Relaxed structures from a DFT study of Sn on Mo's site beside a vacancy of S in free-standing monolayer 2H-MoS2

They can include metastable forms and reference structures, such as a clean host or a free molecule. Learned potentials proposed many of the starting structures, and made any amorphous part.

A slab (Mo35S71Sn, charge -1, net moment 3 μB), relaxed in r2SCAN+rVV10:
107
Lattice="19.0338 0 0 -9.5169 16.4837 0 0 0 19" pbc="T T F"
S -0.018 2.051 7.729
S 1.608 4.649 7.928
S -1.611 4.694 7.904
S 3.23 1.793 7.966
S 6.359 1.828 8.044
S 12.664 1.827 8.038
S 15.788 1.789 7.951
S 4.773 4.584 8.026
S 14.252 4.59 8.014
S -3.187 7.364 8.022
S 0.005 7.379 8
S 3.185 7.35 8.032
S -1.585 10.094 8.048
S 9.512 1.832 8.056
S 7.933 4.583 8.058
S 11.09 4.584 8.054
S 6.351 7.338 8.066
S 9.513 7.337 8.077
S 12.677 7.341 8.059
S -4.759 10.081 8.068
S 1.593 10.093 8.052
S 4.763 10.081 8.076
S 7.935 10.087 8.1
S 11.097 10.086 8.095
S -6.332 12.805 8.092
S -3.162 12.817 8.068
S 0.004 12.824 8.06
S 3.171 12.818 8.074
S 6.346 12.819 8.1
S 9.515 12.843 8.141
S -4.728 15.541 8.052
S 4.729 15.539 8.054
S -1.577 15.562 8.056
S 1.577 15.562 8.057
S -7.944 15.547 8.154
S 7.975 15.588 8.18
Mo 17.4 2.82 9.348
Mo 1.613 2.768 9.392
Mo -3.174 5.513 9.544
Mo -0.001 5.514 9.504
Mo 9.516 0.001 9.614
Mo 12.675 -0.001 9.608
Mo 4.752 2.745 9.574
Mo 7.928 2.748 9.61
Mo 11.099 2.749 9.607
Mo 14.273 2.75 9.56
Mo 3.165 5.499 9.558
Mo 6.339 5.495 9.605
Mo 9.514 5.496 9.619
Mo 12.688 5.497 9.597
Mo -4.754 8.243 9.609
Mo 1.586 8.249 9.586
Mo 4.752 8.24 9.617
Mo 7.927 8.243 9.637
Mo 11.103 8.243 9.633
Mo -1.584 8.251 9.582
Mo -6.326 10.978 9.644
Mo -3.162 10.987 9.621
Mo 0.003 10.992 9.612
Mo 3.167 10.988 9.627
Mo -4.736 13.726 9.634
Mo -1.577 13.735 9.62
Mo 1.581 13.736 9.622
Mo 4.743 13.732 9.64
Mo -6.288 16.479 9.594
Mo -3.159 16.48 9.608
Mo 6.281 16.477 9.598
Mo 6.33 10.985 9.651
Mo 9.519 10.99 9.667
Mo -7.884 13.699 9.679
Mo 7.899 13.706 9.692
Sn 0.021 0.439 9.919
S -1.553 4.523 11.028
S 1.539 4.509 11.039
S 12.709 1.845 11.148
S 3.085 1.852 11.089
S 15.953 1.867 11.061
S 4.728 4.572 11.132
S 14.301 4.576 11.12
S -3.154 7.306 11.138
S -0.001 7.298 11.114
S 3.15 7.301 11.145
S 6.324 1.839 11.154
S 9.515 1.836 11.167
S 7.92 4.577 11.168
S 11.111 4.578 11.163
S 6.33 7.314 11.176
S 9.516 7.318 11.185
S 12.702 7.314 11.169
S -4.734 10.054 11.184
S -1.576 10.058 11.163
S 1.578 10.058 11.167
S 4.738 10.056 11.189
S 7.921 10.064 11.206
S 11.116 10.061 11.204
S -6.291 12.789 11.215
S -3.149 12.814 11.183
S 0.001 12.816 11.176
S 3.154 12.816 11.187
S 6.301 12.8 11.223
S 9.523 12.821 11.225
S -4.73 15.578 11.172
S -1.581 15.572 11.171
S 1.58 15.574 11.172
S 4.727 15.583 11.179
S -7.817 15.515 11.264
S 7.835 15.553 11.271

A slab (Mo35S71Sn, charge -1, net moment 1 μB), relaxed in HSE06:
107
Lattice="18.902 0 0 -9.451 16.3696 0 0 0 19" pbc="T T F"
S 0.001 2.045 7.748
S -1.606 4.582 8.016
S 1.607 4.582 8.016
S 3.189 1.825 8.056
S 6.311 1.827 8.125
S 9.451 1.826 8.14
S 12.591 1.827 8.125
S 15.714 1.824 8.055
S 4.741 4.56 8.111
S 7.88 4.553 8.142
S 11.022 4.553 8.142
S 14.162 4.56 8.111
S -3.157 7.285 8.11
S 0 7.307 8.079
S 3.157 7.285 8.11
S 6.306 7.282 8.14
S 12.596 7.282 8.139
S -4.717 9.995 8.137
S -1.575 10.013 8.119
S 1.574 10.013 8.119
S 4.717 9.995 8.138
S -6.257 12.7 8.127
S -3.135 12.73 8.133
S 0 12.735 8.129
S 3.135 12.729 8.133
S 6.256 12.699 8.127
S -7.829 15.397 8.115
S 7.828 15.395 8.114
S -4.698 15.454 8.115
S -1.567 15.462 8.131
S 1.567 15.462 8.131
S 4.698 15.454 8.114
S 9.451 7.28 8.152
S 7.878 10.007 8.152
S 11.024 10.007 8.152
S 9.451 12.755 8.18
Mo -1.548 2.768 9.494
Mo 1.549 2.768 9.495
Mo 3.194 0.041 9.631
Mo 15.708 0.04 9.63
Mo 4.716 2.744 9.65
Mo 14.186 2.744 9.649
Mo -3.138 5.455 9.64
Mo 0 5.452 9.58
Mo 3.139 5.456 9.64
Mo 6.308 0.001 9.672
Mo 9.451 0.003 9.683
Mo 12.594 0.001 9.672
Sn 0 0.311 9.671
Mo 7.873 2.733 9.685
Mo 11.029 2.733 9.685
Mo 6.297 5.461 9.681
Mo 9.451 5.459 9.694
Mo 12.605 5.461 9.68
Mo -4.716 8.177 9.68
Mo -1.572 8.183 9.652
Mo 1.572 8.183 9.652
Mo 4.715 8.177 9.68
Mo 7.872 8.187 9.697
Mo 11.03 8.187 9.697
Mo -6.281 10.9 9.693
Mo -3.139 10.909 9.68
Mo 0 10.912 9.672
Mo 3.139 10.909 9.68
Mo 6.28 10.899 9.693
Mo 9.451 10.914 9.703
Mo -7.788 13.597 9.694
Mo -4.706 13.636 9.681
Mo -1.568 13.643 9.681
Mo 1.567 13.643 9.681
Mo 4.705 13.635 9.681
Mo 7.787 13.596 9.693
S 3.054 1.858 11.142
S 15.849 1.858 11.141
S -1.518 4.486 11.13
S 1.518 4.486 11.131
S 6.277 1.826 11.216
S 9.451 1.823 11.232
S 12.626 1.826 11.215
S 4.7 4.548 11.206
S 7.867 4.549 11.235
S 11.035 4.548 11.234
S 14.203 4.547 11.206
S 0 7.239 11.174
S -3.126 7.253 11.207
S 3.126 7.253 11.208
S 6.288 7.272 11.235
S 9.451 7.276 11.243
S 12.614 7.272 11.234
S -4.703 9.987 11.233
S -1.566 9.988 11.217
S 1.565 9.988 11.217
S 4.703 9.987 11.234
S 7.869 10.006 11.245
S 11.033 10.006 11.245
S -3.134 12.73 11.229
S 0 12.727 11.227
S 3.134 12.73 11.229
S 9.451 12.764 11.22
S -7.811 15.422 11.232
S 7.81 15.42 11.231
S -4.728 15.485 11.211
S -1.576 15.465 11.228
S 1.577 15.465 11.228
S 4.728 15.485 11.21
S -6.246 12.705 11.252
S 6.245 12.705 11.252

A slab (Mo35S71Sn, charge -2), relaxed in r2SCAN+rVV10:
107
Lattice="19.0338 0 0 -9.5169 16.4837 0 0 0 19" pbc="T T F"
S -0.001 2.062 7.74
S 3.198 1.832 8.047
S 15.835 1.832 8.049
S -1.614 4.626 8.002
S 1.614 4.626 8.001
S 6.348 1.835 8.119
S 9.517 1.835 8.133
S 12.685 1.835 8.12
S 4.768 4.59 8.101
S 7.933 4.581 8.134
S 11.101 4.58 8.135
S 14.266 4.589 8.103
S -3.177 7.341 8.101
S 3.176 7.341 8.099
S 6.346 7.331 8.131
S 9.517 7.329 8.143
S 12.687 7.33 8.132
S 0 7.366 8.069
S -4.746 10.067 8.127
S -1.585 10.087 8.111
S 1.584 10.087 8.111
S 4.746 10.067 8.127
S 7.925 10.074 8.146
S 11.108 10.073 8.146
S -6.312 12.791 8.119
S -3.162 12.819 8.127
S 0 12.826 8.122
S 3.161 12.819 8.128
S 6.311 12.792 8.119
S -7.919 15.511 8.122
S 7.92 15.511 8.125
S -4.743 15.557 8.105
S -1.582 15.568 8.125
S 1.581 15.569 8.125
S 4.742 15.557 8.106
S 9.516 12.82 8.163
Mo -1.553 2.802 9.492
Mo 1.552 2.801 9.49
Mo 3.209 0.032 9.63
Mo 15.824 0.031 9.632
Mo 4.739 2.76 9.647
Mo 14.294 2.76 9.648
Mo -3.157 5.5 9.638
Mo 0 5.5 9.577
Mo 3.157 5.5 9.637
Mo 9.516 0.001 9.684
Sn 0 0.334 9.691
Mo 7.925 2.747 9.685
Mo 11.108 2.747 9.686
Mo 6.337 5.496 9.678
Mo 9.517 5.494 9.693
Mo 12.697 5.495 9.679
Mo -4.745 8.237 9.679
Mo -1.582 8.245 9.651
Mo 1.581 8.245 9.651
Mo 4.744 8.237 9.678
Mo 7.925 8.24 9.695
Mo 11.108 8.24 9.695
Mo -6.313 10.978 9.692
Mo -3.161 10.985 9.68
Mo 0 10.991 9.672
Mo 3.16 10.985 9.68
Mo 6.312 10.978 9.692
Mo 9.517 10.985 9.7
Mo -7.873 13.67 9.691
Mo -4.747 13.731 9.681
Mo -1.58 13.737 9.681
Mo 1.579 13.737 9.682
Mo 4.746 13.731 9.682
Mo 7.873 13.67 9.692
Mo -3.174 16.48 9.672
Mo 3.173 16.479 9.674
S 3.06 1.865 11.144
S 15.973 1.865 11.146
S -1.526 4.526 11.138
S 1.526 4.525 11.137
S 6.311 1.836 11.221
S 9.516 1.833 11.239
S 12.721 1.835 11.222
S 4.726 4.578 11.21
S 7.919 4.577 11.24
S 11.114 4.577 11.241
S 14.307 4.578 11.212
S -3.146 7.307 11.215
S 0 7.296 11.182
S 3.145 7.307 11.214
S 6.329 7.321 11.239
S 9.516 7.325 11.248
S 12.704 7.321 11.24
S -4.733 10.058 11.243
S -1.576 10.061 11.226
S 1.576 10.061 11.226
S 4.732 10.058 11.243
S 7.917 10.072 11.247
S 11.116 10.072 11.248
S -3.161 12.82 11.236
S -0.001 12.817 11.236
S 3.16 12.82 11.236
S 9.517 12.827 11.231
S -7.899 15.533 11.233
S 7.897 15.532 11.236
S -4.773 15.589 11.22
S -1.592 15.571 11.235
S 1.59 15.571 11.236
S 4.772 15.588 11.222
S -6.302 12.797 11.259
S 6.301 12.796 11.26

A slab (Mo35S71Sn, charge -2, net moment 2 μB), relaxed in r2SCAN+rVV10:
107
Lattice="19.0338 0 0 -9.5169 16.4837 0 0 0 19" pbc="T T F"
S 0.056 2.024 7.7
S 15.825 1.791 7.834
S -1.581 4.655 7.842
S 3.255 1.807 7.936
S 12.675 1.822 7.938
S 14.274 4.584 7.926
S 1.628 4.663 7.867
S -3.177 7.352 7.946
S 0.004 7.369 7.933
S 4.696 15.521 7.927
S 7.851 15.462 7.949
S 6.366 1.829 7.988
S 9.517 1.829 7.977
S 4.783 4.591 7.969
S 7.943 4.582 7.985
S 11.105 4.582 7.969
S 6.355 7.337 7.99
S 9.524 7.337 7.997
S 12.688 7.34 7.979
S 3.184 7.355 7.959
S -4.764 10.09 7.997
S -1.598 10.093 7.974
S 1.574 10.085 7.971
S 4.744 10.064 7.985
S 7.935 10.081 8.01
S 11.104 10.093 8.019
S -6.356 12.846 8.041
S -3.189 12.832 8.009
S -0.021 12.821 7.981
S 3.138 12.8 7.969
S 6.299 12.765 7.969
S -4.781 15.567 8.019
S -1.597 15.564 7.988
S 1.56 15.555 7.965
S 9.539 12.845 8.056
S -8.109 15.638 8.213
Mo 17.436 2.763 9.287
Mo 1.677 2.817 9.37
Mo 0.016 5.509 9.442
Mo 6.306 16.451 9.418
Mo 7.946 2.749 9.54
Mo 11.117 2.743 9.517
Mo 14.296 2.73 9.456
Mo 4.779 2.76 9.528
Mo -3.154 5.495 9.464
Mo 3.176 5.523 9.498
Mo 6.356 5.502 9.535
Mo 9.53 5.495 9.539
Mo 12.705 5.489 9.511
Mo -4.748 8.24 9.531
Mo -1.585 8.248 9.509
Mo 4.751 8.243 9.539
Mo 1.582 8.251 9.514
Mo -0.01 10.99 9.534
Mo 3.152 10.982 9.537
Mo -1.588 13.738 9.55
Mo 1.569 13.73 9.53
Mo 4.722 13.709 9.517
Mo 7.852 13.685 9.535
Mo -0.001 16.481 9.534
Mo 3.157 16.473 9.502
Mo 3.213 0.046 9.59
Mo 6.353 -0.001 9.553
Mo 7.934 8.244 9.554
Mo 11.113 8.243 9.553
Mo -6.329 10.992 9.575
Mo -3.17 10.99 9.551
Mo 6.312 10.968 9.552
Mo 9.511 10.991 9.579
Mo -7.901 13.71 9.647
Mo -4.755 13.743 9.586
Sn 0.148 0.548 9.96
S -1.541 4.491 10.95
S 12.732 1.829 11.046
S 15.965 1.809 10.951
S 14.319 4.549 11.027
S 1.565 4.556 11.003
S -0.003 7.3 11.044
S 4.761 15.574 11.037
S 6.353 1.844 11.096
S 9.539 1.833 11.086
S 3.136 1.899 11.07
S 4.751 4.598 11.073
S 7.941 4.582 11.093
S 11.132 4.57 11.077
S -3.15 7.292 11.059
S 3.154 7.323 11.079
S 6.34 7.325 11.098
S 9.527 7.32 11.102
S 12.711 7.306 11.086
S -4.74 10.052 11.108
S -1.582 10.057 11.09
S 1.57 10.063 11.088
S 4.728 10.06 11.104
S 7.912 10.068 11.116
S 11.109 10.067 11.121
S -3.157 12.817 11.117
S -0.003 12.816 11.096
S 3.148 12.816 11.089
S 6.28 12.795 11.103
S 9.477 12.827 11.127
S 7.877 15.52 11.051
S -4.733 15.592 11.133
S -1.576 15.572 11.102
S 1.591 15.568 11.079
S -6.303 12.793 11.165
S -7.812 15.52 11.3

A slab (Mo35S71Sn, charge -2), relaxed in HSE06:
107
Lattice="18.902 0 0 -9.451 16.3696 0 0 0 19" pbc="T T F"
S -0.001 2.053 7.748
S -1.604 4.592 8.012
S 1.603 4.591 8.013
S 3.179 1.821 8.06
S 6.306 1.824 8.128
S 9.451 1.823 8.144
S 12.596 1.823 8.129
S 15.721 1.821 8.059
S 4.736 4.559 8.112
S 7.878 4.55 8.145
S 11.023 4.55 8.145
S 14.166 4.56 8.111
S -3.155 7.29 8.11
S 0 7.315 8.077
S 3.155 7.29 8.11
S 6.302 7.281 8.142
S 12.599 7.281 8.142
S -4.714 9.998 8.137
S -1.574 10.018 8.12
S 1.574 10.018 8.121
S 4.714 9.998 8.137
S -6.269 12.702 8.128
S -3.14 12.731 8.137
S 0 12.738 8.132
S 3.141 12.731 8.137
S 6.269 12.703 8.128
S -7.858 15.404 8.126
S 7.862 15.406 8.128
S -4.707 15.45 8.113
S -1.57 15.461 8.135
S 1.57 15.461 8.135
S 4.707 15.45 8.114
S 9.451 7.279 8.154
S 7.87 10.002 8.156
S 11.032 10.002 8.156
S 9.451 12.726 8.172
Mo -1.545 2.781 9.493
Mo 1.542 2.781 9.494
Mo 3.192 0.034 9.631
Mo 15.711 0.035 9.632
Mo 4.709 2.744 9.649
Mo 14.193 2.744 9.648
Mo -3.137 5.462 9.639
Mo 0 5.463 9.578
Mo 3.136 5.462 9.639
Mo 9.451 0.002 9.686
Sn 0 0.324 9.686
Mo 7.871 2.73 9.687
Mo 11.031 2.73 9.687
Mo 6.293 5.459 9.681
Mo 9.451 5.457 9.695
Mo 12.609 5.459 9.681
Mo -4.712 8.18 9.681
Mo -1.571 8.188 9.652
Mo 1.571 8.188 9.652
Mo 4.712 8.18 9.681
Mo 7.87 8.182 9.698
Mo 11.032 8.183 9.698
Mo -6.269 10.902 9.694
Mo -3.139 10.909 9.681
Mo 0 10.915 9.674
Mo 3.139 10.909 9.682
Mo 6.269 10.902 9.694
Mo 9.451 10.906 9.702
Mo -7.823 13.573 9.691
Mo -4.714 13.637 9.681
Mo -1.569 13.642 9.683
Mo 1.569 13.643 9.683
Mo 4.715 13.637 9.682
Mo 7.824 13.574 9.691
Mo -3.15 16.366 9.674
Mo 3.15 16.366 9.674
S 3.044 1.853 11.138
S 15.857 1.855 11.138
S -1.515 4.495 11.131
S 1.515 4.495 11.131
S 6.27 1.823 11.215
S 9.451 1.821 11.233
S 12.632 1.824 11.214
S 4.694 4.547 11.205
S 7.864 4.546 11.234
S 11.037 4.546 11.234
S 14.208 4.548 11.205
S 0 7.245 11.175
S -3.123 7.257 11.208
S 3.123 7.257 11.209
S 6.285 7.271 11.234
S 9.451 7.275 11.242
S 12.617 7.271 11.233
S -4.7 9.989 11.236
S -1.565 9.991 11.219
S 1.565 9.991 11.219
S 4.7 9.989 11.237
S 7.862 10.002 11.242
S 11.04 10.002 11.242
S -3.14 12.732 11.229
S 0 12.729 11.229
S 3.141 12.732 11.229
S 9.451 12.736 11.222
S -7.839 15.431 11.226
S 7.839 15.43 11.228
S -4.738 15.481 11.213
S -1.58 15.464 11.228
S 1.58 15.464 11.228
S 4.739 15.482 11.213
S -6.261 12.71 11.251
S 6.261 12.71 11.252

A slab (Mo35S71Sn, charge -2, net moment 2 μB), relaxed in HSE06:
107
Lattice="18.902 0 0 -9.451 16.3696 0 0 0 19" pbc="T T F"
S 0.057 2.018 7.708
S 15.712 1.775 7.851
S -1.567 4.63 7.857
S 1.617 4.633 7.886
S 14.176 4.553 7.941
S 0.005 7.32 7.949
S 4.663 15.412 7.943
S 3.235 1.796 7.952
S 6.323 1.817 8.002
S 9.452 1.817 7.991
S 12.587 1.809 7.953
S 4.75 4.561 7.985
S 7.889 4.551 7.999
S 11.028 4.55 7.983
S -3.153 7.304 7.961
S 3.162 7.305 7.975
S 6.311 7.286 8.004
S 9.459 7.286 8.01
S 12.602 7.289 7.992
S -4.73 10.02 8.01
S -1.585 10.024 7.989
S 1.565 10.016 7.986
S 4.712 9.995 8
S 7.88 10.009 8.024
S 11.028 10.021 8.032
S -3.166 12.743 8.021
S -0.018 12.733 7.995
S 3.119 12.712 7.985
S 6.259 12.677 7.986
S 1.551 15.448 7.979
S 7.8 15.357 7.975
S -4.744 15.461 8.03
S -1.585 15.457 8.001
S 9.473 12.75 8.069
S -6.312 12.755 8.051
S -8.05 15.527 8.216
Mo -1.585 2.75 9.294
Mo 1.665 2.798 9.379
Mo 6.26 16.333 9.43
Mo 4.748 2.743 9.535
Mo 7.892 2.731 9.546
Mo 11.04 2.725 9.523
Mo 14.196 2.712 9.463
Mo -3.133 5.46 9.471
Mo 0.017 5.476 9.452
Mo 3.156 5.487 9.506
Mo 6.313 5.465 9.542
Mo 9.464 5.457 9.544
Mo 12.618 5.451 9.516
Mo -4.715 8.183 9.536
Mo -1.573 8.193 9.516
Mo 1.573 8.196 9.522
Mo 4.719 8.186 9.546
Mo -0.008 10.916 9.541
Mo 3.132 10.907 9.544
Mo 1.559 13.636 9.537
Mo 4.69 13.615 9.526
Mo 7.803 13.583 9.547
Mo -0.001 16.367 9.539
Mo 3.135 16.36 9.509
Mo 3.195 0.046 9.593
Mo 6.31 0 9.557
Mo 7.88 8.185 9.56
Mo 11.037 8.185 9.557
Mo -6.284 10.915 9.579
Mo -3.148 10.915 9.556
Mo 6.269 10.891 9.559
Mo 9.445 10.911 9.585
Mo -7.849 13.608 9.65
Mo -4.722 13.648 9.588
Mo -1.576 13.643 9.555
Sn 0.145 0.525 9.951
S 15.852 1.798 10.949
S 12.644 1.818 11.045
S -1.531 4.465 10.951
S 1.556 4.528 11.005
S 14.22 4.519 11.025
S -0.002 7.254 11.045
S 4.726 15.466 11.039
S 6.311 1.831 11.093
S 9.474 1.821 11.083
S 3.117 1.887 11.067
S 11.055 4.539 11.074
S 4.72 4.568 11.072
S 7.888 4.55 11.091
S -3.129 7.244 11.057
S 3.134 7.274 11.079
S 6.298 7.274 11.096
S 9.462 7.269 11.1
S 12.624 7.255 11.083
S -4.706 9.983 11.105
S -1.571 9.99 11.088
S 1.56 9.996 11.087
S 4.696 9.99 11.103
S 7.858 9.995 11.114
S 11.034 9.995 11.117
S -3.136 12.729 11.113
S -0.002 12.729 11.094
S 3.127 12.728 11.088
S 6.238 12.704 11.105
S 9.413 12.731 11.126
S 7.816 15.413 11.057
S -4.699 15.484 11.129
S -1.565 15.465 11.099
S 1.58 15.461 11.078
S -6.258 12.704 11.161
S -7.754 15.413 11.292

A slab (Mo35S71Sn, charge +1, net moment 1 μB), relaxed in rev-vdW-DF2:
107
Lattice="19.0201 0 0 -9.5101 16.4719 0 0 0 19" pbc="T T F"
S 0 2.086 7.727
S -1.633 4.652 7.914
S 1.633 4.652 7.914
S 3.206 1.816 7.968
S 6.353 1.84 8.033
S 9.51 1.839 8.048
S 12.667 1.84 8.033
S 15.814 1.816 7.968
S 4.776 4.584 8.023
S 14.244 4.584 8.023
S -3.186 7.341 8.027
S 3.187 7.341 8.027
S 0 7.366 7.993
S -1.589 10.081 8.038
S 1.59 10.081 8.038
S 0 12.816 8.046
S -4.719 15.538 8.039
S 4.719 15.538 8.039
S -1.576 15.559 8.044
S 1.576 15.559 8.044
S 7.931 4.584 8.053
S 11.089 4.584 8.053
S 6.351 7.329 8.057
S 9.51 7.326 8.07
S 12.669 7.329 8.057
S -4.759 10.064 8.062
S 4.759 10.064 8.062
S 7.934 10.069 8.083
S 11.086 10.069 8.083
S -6.326 12.789 8.084
S -3.164 12.808 8.056
S 3.164 12.808 8.056
S 6.326 12.79 8.084
S 9.51 12.829 8.127
S -7.903 15.52 8.114
S 7.903 15.52 8.114
Mo -1.554 2.823 9.398
Mo 1.554 2.824 9.398
Mo 0 5.491 9.508
Mo 3.229 0.004 9.591
Mo 6.352 0.01 9.609
Mo 9.51 0.008 9.616
Mo 12.668 0.01 9.608
Mo 15.791 0.004 9.591
Mo 4.747 2.754 9.581
Mo 7.923 2.751 9.617
Mo 11.097 2.751 9.617
Mo 14.272 2.754 9.581
Mo -3.166 5.493 9.577
Mo 3.166 5.493 9.577
Mo 6.338 5.495 9.616
Mo 9.51 5.492 9.63
Mo 12.682 5.495 9.616
Mo -1.585 8.237 9.589
Mo 1.586 8.237 9.589
Mo 4.754 8.229 9.621
Mo 7.924 8.233 9.642
Mo 11.096 8.233 9.642
Mo 14.266 8.229 9.621
Mo -6.331 10.963 9.648
Mo -3.164 10.979 9.624
Mo 0 10.982 9.611
Mo 3.165 10.979 9.624
Mo 6.331 10.963 9.648
Mo -4.735 13.723 9.635
Mo -1.579 13.73 9.619
Mo 1.579 13.73 9.619
Mo 4.735 13.723 9.635
Mo 9.51 10.977 9.668
Mo -7.874 13.687 9.682
Mo 7.874 13.687 9.682
Sn 0 0.283 9.845
S 3.053 1.878 11.084
S 15.966 1.878 11.084
S -1.53 4.527 11.078
S 1.53 4.527 11.078
S 0 7.285 11.129
S 6.319 1.844 11.173
S 9.51 1.837 11.186
S 12.701 1.844 11.173
S 4.734 4.57 11.161
S 7.918 4.575 11.191
S 11.102 4.575 11.191
S 14.286 4.57 11.161
S -3.15 7.301 11.167
S 3.151 7.301 11.167
S 6.329 7.311 11.199
S 9.51 7.311 11.209
S 12.691 7.311 11.199
S -4.734 10.046 11.202
S 4.734 10.046 11.202
S -1.576 10.05 11.178
S 1.576 10.05 11.178
S 7.917 10.051 11.224
S 11.104 10.051 11.224
S -6.284 12.773 11.227
S -3.148 12.808 11.197
S 0 12.809 11.186
S 3.148 12.808 11.197
S 6.284 12.773 11.227
S 9.51 12.809 11.241
S -4.722 15.58 11.185
S -1.58 15.566 11.184
S 1.58 15.566 11.183
S 4.722 15.58 11.185
S -7.779 15.496 11.273
S 7.779 15.496 11.273

A slab (Mo35S71Sn), relaxed in r2SCAN+rVV10:
107
Lattice="19.0338 0 0 -9.5169 16.4837 0 0 0 19" pbc="T T F"
S -0.009 2.062 7.743
S 3.209 1.835 8.027
S 15.831 1.819 7.998
S 1.626 4.62 7.973
S -1.619 4.654 7.96
S 0.004 7.366 8.038
S 6.355 1.841 8.087
S 9.516 1.839 8.096
S 12.678 1.839 8.075
S 4.777 4.59 8.074
S 7.936 4.586 8.102
S 11.098 4.586 8.098
S 14.261 4.59 8.062
S -3.183 7.345 8.07
S 3.185 7.339 8.073
S 6.353 7.333 8.103
S 9.518 7.331 8.113
S 12.683 7.333 8.099
S -4.755 10.07 8.102
S -1.588 10.087 8.081
S 1.588 10.085 8.081
S 4.756 10.067 8.102
S 7.935 10.076 8.119
S 11.098 10.076 8.119
S -6.314 12.795 8.109
S -3.163 12.821 8.099
S -0.002 12.825 8.09
S 3.159 12.814 8.094
S 6.316 12.789 8.099
S 9.523 12.836 8.148
S -7.891 15.509 8.091
S 4.717 15.546 8.067
S 7.893 15.52 8.102
S -4.736 15.564 8.086
S -1.582 15.572 8.092
S 1.573 15.569 8.088
Mo -1.545 2.819 9.422
Mo 1.56 2.799 9.473
Mo 0.006 5.495 9.545
Mo 3.214 0.035 9.618
Mo 6.351 0.006 9.645
Mo 9.516 0.006 9.65
Mo 12.68 0.005 9.634
Mo 15.807 -0.001 9.594
Mo 4.753 2.763 9.625
Mo 11.108 2.751 9.648
Mo 14.291 2.756 9.603
Mo -3.164 5.495 9.604
Mo 3.164 5.496 9.611
Mo 12.696 5.496 9.645
Mo -4.752 8.236 9.65
Mo -1.583 8.243 9.62
Mo 1.586 8.243 9.622
Mo 0 10.99 9.642
Mo 1.579 13.738 9.648
Sn 0.08 0.295 9.71
Mo 7.931 2.753 9.654
Mo 6.344 5.5 9.651
Mo 9.519 5.497 9.662
Mo 4.753 8.236 9.652
Mo 7.93 8.243 9.67
Mo 11.107 8.241 9.669
Mo -6.329 10.975 9.67
Mo -3.164 10.987 9.652
Mo 3.164 10.985 9.652
Mo 6.33 10.975 9.669
Mo 9.516 10.988 9.683
Mo -7.864 13.694 9.685
Mo -4.741 13.735 9.66
Mo -1.58 13.74 9.651
Mo 4.739 13.73 9.651
Mo 7.863 13.696 9.674
S 3.077 1.879 11.129
S 15.985 1.862 11.085
S -1.525 4.52 11.094
S 1.532 4.528 11.112
S 6.326 1.842 11.198
S 9.521 1.837 11.207
S 12.72 1.841 11.185
S 4.737 4.582 11.186
S 7.926 4.58 11.213
S 11.115 4.577 11.208
S 14.304 4.568 11.175
S -3.15 7.304 11.182
S 0.002 7.293 11.15
S 3.151 7.306 11.187
S 6.335 7.322 11.216
S 9.519 7.322 11.224
S 12.703 7.317 11.213
S -4.737 10.056 11.215
S -1.577 10.059 11.196
S 1.578 10.059 11.196
S 4.738 10.058 11.216
S 7.924 10.069 11.232
S 11.11 10.068 11.231
S -6.293 12.79 11.234
S -3.155 12.82 11.212
S 0 12.818 11.205
S 3.155 12.819 11.208
S 6.296 12.796 11.232
S 9.518 12.838 11.222
S -4.751 15.595 11.199
S -1.585 15.575 11.206
S 1.586 15.575 11.201
S 4.743 15.586 11.187
S 7.854 15.551 11.212
S -7.835 15.508 11.257
